Relaxed structures from a DFT study of the asymmetric 52.2° grain boundary (5 -11 3)/(-5 -9 7) (Σ31) in CsCl-type IrAl

They can include metastable forms and reference structures, such as a clean host or a free molecule. Learned potentials proposed many of the starting structures, and made any amorphous part.

A form of the boundary (126 Al and 126 Ir atoms), relaxed in r2SCAN:
252
Lattice="7.3328 0 -0.0031 1.2221 15.2154 0.0052 1.411 4.8644 31.3532" pbc="T T T"
Al 4.277 7.608 0
Ir 3.055 12.408 0.086
Al 0.608 2.024 0.263
Ir 6.728 6.827 0.364
Al 5.508 11.617 0.452
Ir 3.06 1.231 0.61
Al 1.826 6.047 0.759
Ir 7.946 10.831 0.821
Al 5.505 0.439 0.968
Ir 4.283 5.254 1.105
Al 3.057 10.043 1.194
Ir 1.84 14.866 1.299
Al 6.735 4.481 1.476
Ir 5.52 9.269 1.549
Al 4.294 14.075 1.661
Ir 1.836 3.686 1.814
Al 7.953 8.476 1.967
Ir 6.74 13.281 2.004
Al 4.288 2.907 2.205
Ir 3.07 7.707 2.277
Al 1.859 12.487 2.377
Ir 6.733 2.108 2.537
Al 5.544 6.924 2.658
Ir 4.3 11.71 2.703
Al 1.852 1.321 2.887
Ir 0.611 6.14 3.03
Ir 4.305 0.53 3.224
Al 6.75 10.905 3.152
Al 3.055 5.36 3.413
Ir 1.858 10.138 3.467
Al 7.976 14.938 3.584
Ir 5.531 4.555 3.76
Al 4.328 9.362 3.863
Ir 3.086 14.173 3.89
Al 0.603 3.766 4.141
Ir 6.76 8.574 4.273
Al 5.543 13.37 4.278
Ir 3.056 2.969 4.434
Ir 8.002 12.587 4.619
Al 1.844 7.811 4.682
Al 5.516 2.203 4.855
Ir 4.361 6.994 4.878
Al 3.105 11.778 5.019
Ir 0.639 1.379 5.144
Ir 5.552 11.058 5.374
Al 4.283 15.806 5.532
Ir 1.789 5.401 5.604
Al 6.693 6.283 5.638
Ir 6.781 15.022 5.818
Al 8.024 10.212 5.928
Al 4.351 4.656 6.024
Ir 3.215 9.464 6.104
Al 1.918 14.205 6.231
Ir 6.728 3.842 6.485
Ir 4.332 13.469 6.461
Al 1.758 2.954 6.836
Al 5.668 8.9 6.796
Al 6.822 12.703 6.894
Al 3.191 7.029 6.973
Ir 8.024 7.876 7.018
Ir 4.272 2.164 7.062
Ir 1.967 11.873 7.247
Al 6.743 1.401 7.448
Ir 3.132 15.837 7.845
Ir 2.99 4.615 7.998
Ir 4.881 11.477 8.147
Al 5.594 15.006 8.134
Al 7.878 5.468 8.334
Ir 8.171 14.295 8.478
Al 3.563 9.31 8.573
Al 5.329 3.65 8.684
Al 7.407 11.345 8.952
Al 3.475 13.524 9.081
Ir 2.487 7.054 9.196
Ir 7.676 2.84 9.333
Ir 6.131 9.131 9.311
Al 2.905 2.4 9.579
Al 4.996 6.959 9.721
Ir 2.529 11.267 9.847
Al 1.224 9.045 10.034
Al 7.389 15.99 10.001
Ir 6.047 13.431 10.168
Ir 3.856 4.843 10.361
Ir 7.383 6.83 10.608
Al 4.985 11.108 10.596
Ir 2.506 15.574 10.633
Al 6.312 4.635 10.918
Al 8.567 13.276 10.897
Ir 3.728 8.881 11.118
Ir 4.927 2.413 11.265
Al 4.925 15.363 11.383
Ir 7.416 10.956 11.473
Al 2.522 6.648 11.574
Ir 1.332 4.43 11.814
Al 6.192 8.701 11.843
Ir 3.699 13.08 11.867
Al 7.452 2.227 11.962
Al 2.522 10.799 12.306
Ir 4.996 6.492 12.375
Ir 7.387 15.136 12.374
Al 3.745 4.222 12.697
Al 6.157 12.879 12.662
Ir 1.301 8.554 12.757
Ir 3.74 17.188 12.892
Al 7.439 6.278 13.078
Ir 4.971 10.614 13.149
Al 2.514 14.953 13.139
Ir 6.2 4.04 13.479
Al 3.763 8.353 13.588
Ir 8.611 12.692 13.555
Al 6.187 17.01 13.705
Ir 2.535 6.106 14.021
Al 7.411 10.427 13.985
Ir 4.966 14.747 14.028
Al 1.307 3.84 14.253
Ir 6.211 8.175 14.43
Al 3.731 12.508 14.383
Ir 8.63 16.81 14.561
Al 5.002 5.911 14.818
Ir 2.53 10.243 14.837
Al 7.408 14.561 14.858
Ir 3.754 3.655 15.143
Ir 6.186 12.299 15.24
Al 1.315 7.979 15.263
Al 3.737 16.62 15.369
Ir 7.434 5.724 15.648
Al 4.976 10.046 15.676
Ir 2.519 14.368 15.704
Al 6.215 3.471 15.983
Ir 3.767 7.793 16.112
Al 8.638 12.113 16.089
Ir 6.199 16.436 16.209
Al 2.545 5.53 16.494
Ir 7.423 9.849 16.515
Al 4.95 14.18 16.534
Ir 1.322 3.282 16.791
Ir 3.741 11.916 16.922
Al 6.222 7.584 16.969
Al 8.646 16.252 17.099
Ir 4.987 5.345 17.324
Ir 7.418 13.985 17.331
Al 2.542 9.665 17.367
Al 3.765 3.081 17.647
Ir 1.342 7.399 17.797
Al 6.19 11.739 17.764
Ir 3.753 16.051 17.873
Al 7.439 5.138 18.213
Ir 4.982 9.478 18.203
Al 2.513 13.814 18.274
Ir 6.213 2.904 18.46
Ir 8.652 11.538 18.595
Al 3.796 7.213 18.69
Al 6.207 15.869 18.655
Ir 2.566 4.956 18.978
Al 7.431 9.293 19.046
Ir 4.956 13.599 18.977
Al 2.501 17.864 19.39
Ir 6.254 7.012 19.485
Al 3.761 11.39 19.509
Ir 8.621 15.662 19.538
Al 7.431 13.444 19.778
Ir 2.537 9.136 19.879
Al 5.028 4.728 19.969
Ir 5.025 17.678 20.087
Ir 6.224 11.211 20.234
Al 3.641 15.456 20.434
Al 1.386 6.815 20.455
Ir 7.447 4.518 20.719
Ir 2.57 13.262 20.744
Al 4.968 8.983 20.756
Ir 6.096 15.248 20.991
Ir 3.906 6.661 21.184
Al 8.729 11.047 21.318
Al 2.564 4.102 21.351
Ir 7.424 8.824 21.505
Al 4.957 13.133 21.631
Al 7.047 17.692 21.773
Ir 3.822 10.961 22.041
Ir 2.277 17.251 22.019
Ir 7.466 13.037 22.156
Al 6.477 6.567 22.271
Al 2.545 8.747 22.4
Al 4.623 16.442 22.668
Al 6.39 10.782 22.779
Ir 1.782 5.796 22.874
Al 2.075 14.623 23.018
Al 4.359 5.085 23.218
Ir 5.072 8.614 23.205
Ir 6.963 15.477 23.354
Ir 6.821 4.255 23.507
Al 3.21 18.69 23.904
Ir 7.986 8.219 24.105
Ir 1.928 12.215 24.334
Ir 5.68 17.927 24.29
Al 6.762 13.063 24.379
Al 3.13 7.388 24.458
Al 8.195 17.137 24.516
Al 4.285 11.192 24.556
Ir 5.621 6.623 24.891
Ir 3.225 16.249 24.867
Al 8.034 5.887 25.121
Ir 6.737 10.628 25.248
Al 5.602 15.436 25.328
Al 1.929 9.879 25.424
Ir 3.171 5.069 25.534
Al 3.26 13.808 25.714
Ir 8.164 14.69 25.748
Al 5.669 4.286 25.82
Ir 4.4 9.034 25.978
Ir 9.314 18.713 26.208
Al 6.848 8.314 26.333
Ir 5.591 13.098 26.474
Al 4.437 17.889 26.498
Ir 1.951 7.505 26.733
Al 8.108 12.28 26.67
Ir 6.897 17.123 26.918
Al 4.409 6.722 27.074
Ir 3.193 11.517 27.079
Al 9.349 16.326 27.211
Ir 6.866 5.918 27.462
Al 5.625 10.729 27.489
Ir 4.422 15.536 27.592
Al 1.976 5.153 27.768
Ir 8.095 9.953 27.885
Al 6.898 14.732 27.939
Ir 5.648 19.561 28.128
Al 3.203 9.187 28.2
Ir 9.342 13.951 28.322
Al 8.101 18.771 28.465
Ir 5.652 8.382 28.649
Al 4.409 13.167 28.694
Ir 3.219 17.983 28.815
Al 8.094 7.605 28.975
Ir 6.883 12.384 29.075
Al 5.665 17.185 29.147
Ir 3.212 6.81 29.348
Al 2 11.615 29.385
Ir 8.116 16.405 29.538
Al 5.659 6.017 29.691
Ir 4.432 10.822 29.803
Al 3.218 15.611 29.876
Ir 8.113 5.225 30.053
Al 6.895 10.049 30.158
Ir 5.669 14.837 30.247
Al 4.447 19.652 30.384
Ir 2.006 9.26 30.531
Al 8.126 14.044 30.593
Ir 6.893 18.861 30.742
Al 4.445 8.474 30.9
Ir 3.225 13.264 30.988
Al 9.345 18.067 31.089
Ir 6.898 7.684 31.266

A form of the boundary (128 Al and 128 Ir atoms), relaxed in r2SCAN:
256
Lattice="7.3328 0 -0.0037 1.2221 15.2154 0.001 -1.087 6.2239 31.8375" pbc="T T T"
Al 4.277 7.608 0
Ir 3.061 12.409 0.128
Al 0.609 2.014 0.236
Ir 6.722 6.827 0.349
Al 5.504 11.624 0.488
Ir 3.054 1.232 0.595
Al 1.842 6.036 0.718
Ir 7.954 10.836 0.86
Al 5.497 0.442 0.981
Ir 4.289 5.251 1.075
Al 3.064 10.046 1.217
Ir 1.839 14.869 1.308
Al 6.74 4.464 1.433
Ir 5.513 9.262 1.568
Al 4.294 14.085 1.678
Ir 1.841 3.691 1.771
Al 0.629 8.481 1.951
Ir 6.729 13.288 2.029
Al 4.28 2.891 2.191
Ir 3.087 7.684 2.291
Al 1.85 12.506 2.424
Ir 6.737 2.116 2.5
Al 5.536 6.91 2.667
Ir 4.302 11.702 2.763
Al 1.86 1.335 2.901
Ir 0.646 6.128 2.982
Al 6.749 10.913 3.157
Ir 5.495 15.748 3.226
Al 3.098 5.331 3.409
Ir 1.875 10.124 3.486
Al 7.958 14.959 3.62
Ir 5.56 4.557 3.706
Al 4.317 9.34 3.896
Ir 3.086 14.178 3.911
Al 0.693 3.772 4.11
Ir 6.764 8.562 4.218
Al 5.515 13.351 4.327
Ir 3.116 2.977 4.448
Al 1.882 7.794 4.613
Ir 7.963 12.553 4.641
Al 5.51 2.205 4.817
Ir 4.364 6.998 4.939
Ir 0.648 1.412 5.095
Al 3.107 11.802 5.054
Al 6.799 6.182 5.336
Ir 5.547 10.966 5.437
Ir 1.921 5.467 5.635
Ir 6.705 15.007 5.772
Al 4.299 15.961 5.808
Al 0.594 10.174 5.854
Al 4.483 4.629 6.008
Ir 3.128 9.4 6.175
Al 1.97 14.293 6.155
Ir 7.037 3.852 6.429
Ir 4.333 13.433 6.54
Al 5.504 8.655 6.772
Ir 0.623 7.853 6.872
Al 6.717 12.654 7.099
Al 6.245 1.549 7.224
Al 3.168 7.093 7.247
Ir 1.849 11.8 7.187
Al 2.41 3.633 7.251
Ir 5.638 6.279 7.59
Al 4.299 11.137 7.73
Ir 1.354 1.526 7.791
Ir 0.792 14.284 8.191
Ir 4.919 3.602 8.259
Ir 6.737 10.309 8.28
Al 1.828 9.467 8.442
Ir 1.271 5.766 8.517
Al 4.995 16.643 8.577
Al 0.077 3.512 8.95
Ir 3.707 14.531 8.98
Al 3.735 5.62 9.332
Al 7.053 7.795 9.41
Al 2.466 12.406 9.392
Al 6.103 14.22 9.624
Ir 7.406 16.483 9.626
Ir 2.497 3.359 9.866
Ir 4.933 11.954 10.054
Ir 6.193 5.46 10.222
Al 2.518 16.339 10.287
Al 3.757 9.772 10.362
Ir 2.458 7.636 10.56
Al 4.948 3.211 10.711
Al 7.391 11.813 10.693
Ir 1.274 14.156 10.777
Al 1.277 5.33 11.008
Ir 6.156 9.595 11.131
Ir 4.949 16.162 11.152
Al 4.908 7.386 11.344
Al 3.752 13.891 11.409
Ir 0.065 3.045 11.564
Ir 2.464 11.663 11.778
Ir 3.71 5.119 11.91
Al 1.246 9.441 11.856
Al 7.394 15.981 12.025
Al 2.5 2.838 12.35
Ir 0.031 7.191 12.33
Ir 6.168 13.717 12.278
Al 4.949 11.474 12.529
Al 6.163 4.948 12.729
Ir 2.522 15.795 12.828
Ir 3.689 9.228 12.87
Al 2.462 7.011 13.118
Ir 4.945 2.663 13.227
Al 1.289 13.519 13.153
Ir 7.388 11.289 13.403
Ir 1.282 4.745 13.599
Al 6.157 9.048 13.632
Al 4.963 15.583 13.606
Ir 4.915 6.802 14.025
Ir 3.74 13.346 13.968
Al 1.295 17.682 14.038
Al 2.496 11.098 14.248
Al 3.712 4.553 14.437
Ir 1.267 8.86 14.534
Ir 7.399 15.409 14.479
Al 0.038 6.623 14.831
Al 6.183 13.142 14.77
Ir 3.735 17.49 14.883
Ir 4.945 10.899 15.069
Ir 6.166 4.349 15.278
Al 2.529 15.213 15.297
Al 3.705 8.664 15.374
Ir 1.291 12.971 15.647
Ir 2.481 6.417 15.712
Al 6.174 17.289 15.727
Al 7.392 10.721 15.914
Al 1.278 4.153 16.109
Ir 4.971 15.025 16.125
Ir 6.161 8.472 16.19
Al 4.923 6.23 16.539
Al 3.747 12.779 16.462
Ir 1.286 17.094 16.559
Ir 2.507 10.544 16.768
Ir 3.716 3.953 16.953
Al 7.414 14.819 17.005
Al 1.268 8.301 17.066
Ir 6.185 12.582 17.302
Ir 0.053 6.033 17.357
Al 3.74 16.889 17.4
Al 4.956 10.345 17.588
Al 6.157 3.761 17.799
Ir 2.537 14.641 17.812
Ir 3.712 8.096 17.868
Al 2.489 5.86 18.23
Al 1.295 12.394 18.204
Ir 6.17 16.698 18.237
Ir 0.064 10.153 18.434
Ir 2.507 18.779 18.61
Al 6.162 7.923 18.683
Al 4.99 14.432 18.719
Ir 4.93 5.647 19.008
Ir 3.763 12.215 18.966
Al 1.289 16.494 19.108
Al 2.503 9.969 19.308
Ir 7.421 14.251 19.507
Al 4.951 18.604 19.487
Ir 1.284 7.725 19.558
Al 0.058 5.462 19.812
Ir 3.742 16.324 19.926
Al 6.206 12.001 19.981
Ir 4.987 9.779 20.058
Ir 7.387 18.398 20.273
Al 3.7 7.552 20.427
Al 2.544 14.057 20.493
Ir 2.502 5.281 20.685
Ir 1.296 11.848 20.706
Al 6.175 16.113 20.828
Ir 6.178 7.287 21.059
Al 0.06 9.63 21.144
Al 2.504 18.232 21.125
Ir 4.994 13.806 21.276
Al 4.934 5.104 21.549
Al 3.694 11.671 21.474
Ir 1.259 15.982 21.614
Ir 2.519 9.489 21.782
Ir 4.955 18.083 21.971
Ir 0.046 4.96 22.21
Al 1.349 7.222 22.212
Al 4.986 9.037 22.444
Al 0.399 13.648 22.426
Al 3.717 15.822 22.504
Ir 3.745 6.912 22.856
Al 7.375 17.93 22.886
Al 2.456 4.8 23.259
Ir 6.181 15.677 23.32
Al 5.624 11.976 23.394
Ir 6.66 7.159 23.645
Ir 0.715 11.133 23.557
Ir 2.533 17.841 23.578
Ir 4.875 4.701 24.045
Al 3.153 10.306 24.107
Ir 1.814 15.164 24.246
Ir 5.603 9.642 24.649
Al 4.284 14.35 24.589
Al 5.042 17.81 24.585
Al 1.207 19.894 24.613
Al 0.734 8.789 24.738
Ir 6.828 13.589 24.965
Al 1.947 12.788 25.064
Ir 3.119 8.009 25.296
Ir 0.415 17.59 25.407
Al 5.482 7.15 25.682
Ir 4.324 12.043 25.661
Al 2.968 16.813 25.829
Al 3.153 5.482 26.028
Al 6.857 11.269 25.982
Ir 0.747 6.436 26.064
Ir 5.531 15.975 26.201
Ir 1.905 10.476 26.399
Al 0.653 15.261 26.501
Ir 6.804 20.031 26.741
Al 4.345 9.641 26.783
Ir 3.088 14.445 26.897
Al 1.941 19.238 27.019
Ir -0.511 8.89 27.195
Al 5.57 13.649 27.223
Ir 4.336 18.465 27.389
Al 1.937 8.092 27.509
Ir 0.688 12.88 27.619
Al 6.759 17.67 27.726
Ir 4.366 7.265 27.926
Al 3.135 12.102 27.941
Ir 1.892 16.886 28.13
Al -0.507 6.484 28.216
Ir 5.577 11.318 28.351
Al 4.354 16.111 28.427
Ir 1.957 5.694 28.61
Al 0.702 10.529 28.679
Ir 6.806 15.315 28.854
Al 5.592 20.108 28.936
Ir 3.15 9.741 29.074
Al 1.916 14.532 29.169
Ir 0.715 19.327 29.337
Al 5.602 8.936 29.413
Ir 4.364 13.758 29.545
Al 3.172 18.552 29.646
Ir 0.723 8.155 29.808
Al 6.822 12.962 29.885
Ir 5.611 17.751 30.066
Al 3.158 7.358 30.158
Ir 1.939 12.181 30.268
Al 0.711 16.978 30.403
Ir 5.613 6.574 30.528
Al 4.388 11.396 30.619
Ir 3.163 16.192 30.761
Al 1.955 21 30.855
Ir -0.502 10.607 30.977
Al 5.61 15.407 31.118
Ir 4.397 20.21 31.241
Al 1.948 9.819 31.348
Ir 0.729 14.616 31.487
Al 6.843 19.429 31.6
Ir 4.391 9.033 31.709

A form of the boundary (128 Al and 128 Ir atoms), relaxed in r2SCAN:
256
Lattice="7.3328 0 -0.0019 1.2221 15.2154 0.0034 -1.3092 6.4299 31.7592" pbc="T T T"
Al 4.277 7.608 0
Ir 3.067 12.419 0.134
Al 0.603 2.007 0.238
Ir 6.719 6.821 0.349
Al 5.512 11.636 0.492
Ir 3.055 1.229 0.6
Al 1.836 6.028 0.713
Ir 7.962 10.843 0.862
Al 5.5 0.444 0.98
Ir 4.279 5.239 1.069
Al 3.071 10.056 1.218
Ir 1.844 14.873 1.321
Al 6.726 4.45 1.434
Ir 5.515 9.268 1.56
Al 4.306 14.093 1.689
Ir 1.834 3.679 1.777
Al 0.633 8.479 1.93
Ir 6.737 13.301 2.036
Al 4.273 2.882 2.202
Ir 3.08 7.68 2.271
Al 1.855 12.512 2.426
Ir 6.732 2.114 2.514
Al 5.524 6.896 2.645
Ir 4.305 11.716 2.769
Al 1.863 1.334 2.909
Ir 0.629 6.115 2.967
Al 6.749 10.932 3.148
Ir 5.513 15.759 3.246
Al 3.077 5.306 3.394
Ir 1.877 10.124 3.485
Al 7.981 14.98 3.645
Ir 5.534 4.537 3.709
Al 4.316 9.349 3.864
Ir 3.102 14.177 3.935
Al 0.667 3.756 4.124
Ir 6.755 8.569 4.176
Al 5.536 13.373 4.361
Ir 3.11 2.963 4.506
Al 1.87 7.782 4.569
Ir 7.977 12.557 4.641
Al 5.537 2.218 4.922
Ir 4.334 6.99 4.892
Al 3.109 11.802 5.071
Ir 0.733 1.417 5.173
Al 6.77 6.184 5.285
Ir 5.542 10.986 5.421
Ir 1.884 5.467 5.618
Al 4.354 15.846 5.722
Al 0.591 10.183 5.83
Ir 6.763 15.027 5.797
Al 4.371 4.649 6.013
Ir 3.112 9.396 6.114
Al 1.998 14.27 6.194
Ir 6.979 3.898 6.445
Al 5.563 8.633 6.547
Ir 4.338 13.4 6.599
Ir 0.621 7.847 6.796
Al 2.14 3.46 7.144
Al 6.713 12.617 7.121
Al 3.121 7.077 7.193
Ir 1.835 11.774 7.203
Al 6.627 1.493 7.264
Ir 5.64 6.256 7.522
Al 4.262 11.032 7.791
Ir 4.823 3.628 8.223
Ir 6.73 10.257 8.224
Ir 0.741 14.295 8.189
Al 1.853 9.412 8.409
Ir 1.188 5.805 8.489
Al 4.936 16.699 8.552
Ir 4.433 8.632 8.789
Al -0.052 3.593 8.948
Ir 3.627 14.671 8.896
Al 3.657 5.667 9.295
Al 7.022 7.829 9.379
Al 2.416 12.532 9.357
Al 6.013 14.353 9.595
Ir 7.297 16.563 9.59
Ir 2.384 3.441 9.767
Ir 4.902 12.123 10.021
Al 2.406 16.465 10.053
Ir 6.095 5.513 10.186
Ir 2.287 7.707 10.546
Al 3.51 10.051 10.472
Al 7.325 11.929 10.633
Al 4.829 3.29 10.676
Ir 1.195 14.271 10.752
Al 1.194 5.403 10.977
Ir 6.02 9.726 11.069
Ir 4.819 16.268 11.109
Al 4.784 7.487 11.265
Al 3.658 14.028 11.363
Ir -0.031 3.128 11.523
Al 1.106 9.543 11.832
Ir 2.351 11.801 11.758
Ir 3.629 5.214 11.883
Al 7.283 16.087 11.988
Al 2.392 2.94 12.287
Ir -0.087 7.288 12.267
Ir 6.07 13.838 12.251
Al 4.848 11.598 12.494
Al 6.065 5.037 12.693
Ir 2.409 15.909 12.781
Ir 3.581 9.333 12.853
Al 2.359 7.107 13.078
Al 1.173 13.65 13.13
Ir 4.839 2.76 13.191
Ir 7.273 11.39 13.352
Ir 1.183 4.844 13.556
Al 6.048 9.149 13.579
Al 4.847 15.693 13.564
Ir 3.629 13.453 13.924
Ir 4.822 6.912 13.99
Al 1.187 17.782 13.997
Al 2.386 11.204 14.219
Al 3.612 4.655 14.4
Ir 1.157 8.962 14.492
Ir 7.285 15.516 14.451
Al 6.07 13.252 14.734
Al -0.065 6.725 14.784
Ir 3.627 17.598 14.841
Ir 4.839 11.005 15.03
Ir 6.063 4.452 15.238
Al 2.417 15.323 15.248
Al 3.6 8.764 15.348
Ir 1.175 13.069 15.603
Ir 2.382 6.521 15.668
Al 6.063 17.396 15.69
Al 7.285 10.827 15.877
Al 1.174 4.257 16.068
Ir 4.855 15.132 16.089
Ir 6.062 8.584 16.154
Al 3.637 12.889 16.409
Al 4.82 6.33 16.509
Ir 1.174 17.201 16.52
Ir 2.398 10.648 16.727
Ir 3.61 4.055 16.916
Al 1.168 8.401 17.023
Al 7.303 14.928 16.973
Ir -0.047 6.137 17.306
Ir 6.081 12.691 17.265
Al 3.625 16.998 17.357
Al 4.851 10.449 17.538
Al 6.05 3.871 17.76
Ir 3.609 8.2 17.834
Ir 2.416 14.741 17.768
Al 2.39 5.96 18.193
Al 1.189 12.504 18.179
Ir 6.055 16.809 18.201
Ir -0.036 10.263 18.405
Al 6.064 8.003 18.627
Ir 2.398 18.893 18.567
Al 4.878 14.546 18.679
Ir 3.656 12.32 18.905
Ir 4.828 5.744 18.977
Al 1.172 16.616 19.064
Al 2.389 10.055 19.263
Ir 1.167 7.815 19.506
Ir 7.324 14.365 19.49
Al 4.845 18.713 19.47
Al -0.046 5.566 19.769
Al 6.131 12.11 19.926
Ir 3.609 16.439 19.874
Ir 4.886 9.852 19.999
Ir 7.268 18.525 20.235
Al 3.579 7.625 20.394
Al 2.453 14.166 20.492
Ir 2.419 5.385 20.648
Ir 1.218 11.927 20.688
Al 6.043 16.25 20.781
Ir 6.042 7.382 21.005
Al -0.088 9.724 21.124
Al 2.408 18.363 21.081
Ir 4.95 13.946 21.212
Al 3.728 11.602 21.285
Ir 1.142 16.14 21.571
Al 4.831 5.188 21.704
Ir 2.335 9.53 21.736
Ir 4.853 18.212 21.99
Ir -0.06 5.09 22.167
Al 1.224 7.3 22.163
Al 4.821 9.122 22.4
Al 0.215 13.824 22.378
Al 3.58 15.986 22.462
Al 7.289 18.06 22.81
Ir 3.611 6.982 22.861
Ir 2.804 13.021 22.968
Al 2.301 4.954 23.205
Al 5.384 12.241 23.349
Ir 6.05 15.848 23.268
Ir 0.507 11.396 23.533
Ir 2.414 18.025 23.534
Ir 6.497 7.358 23.568
Al 2.976 10.621 23.967
Ir 1.597 15.397 24.235
Al 0.61 20.16 24.493
Al 0.524 9.036 24.636
Ir 5.402 9.879 24.554
Al 4.116 14.576 24.565
Al 5.097 18.194 24.614
Ir 6.616 13.806 24.962
Ir 2.9 8.253 25.158
Al 1.674 13.02 25.211
Ir 0.259 17.756 25.312
Al 5.239 7.383 25.563
Ir 4.125 12.257 25.643
Al 2.866 17.004 25.744
Al 6.647 11.47 25.927
Al 2.883 5.807 26.035
Ir 0.474 6.626 25.96
Ir 5.354 16.186 26.14
Ir 1.695 10.667 26.336
Al 0.468 15.469 26.472
Ir 6.504 20.236 26.584
Al 4.128 9.851 26.687
Al 1.7 19.435 26.835
Ir 2.904 14.663 26.865
Ir -0.74 9.096 27.116
Al 5.367 13.871 27.188
Ir 4.128 18.691 27.251
Al 1.702 8.28 27.396
Ir 0.482 13.084 27.581
Al 6.57 17.897 27.633
Ir 4.135 7.476 27.823
Al 2.922 12.305 27.894
Ir 1.703 17.117 28.048
Al -0.744 6.673 28.112
Ir 5.361 11.529 28.273
Al 4.161 16.347 28.363
Ir 1.725 5.894 28.511
Al 0.488 10.722 28.609
Ir 6.608 15.538 28.79
Al 5.374 20.319 28.848
Ir 2.932 9.937 28.989
Al 1.713 14.757 29.112
Ir 0.506 19.54 29.243
Al 5.382 9.141 29.331
Ir 4.157 13.973 29.487
Al 2.964 18.771 29.555
Ir 0.5 8.352 29.721
Al 6.604 13.174 29.827
Ir 5.403 17.974 29.981
Al 2.932 7.56 30.069
Ir 1.722 12.386 30.197
Al 0.511 17.203 30.323
Ir 5.394 6.78 30.436
Al 4.167 11.598 30.54
Ir 2.958 16.414 30.689
Al 1.737 21.209 30.777
Ir -0.725 10.81 30.895
Al 5.401 15.625 31.044
Ir 4.183 20.424 31.157
Al 1.725 10.017 31.265
Ir 0.519 14.832 31.408
Al 6.634 19.646 31.519
Ir 4.17 9.235 31.623
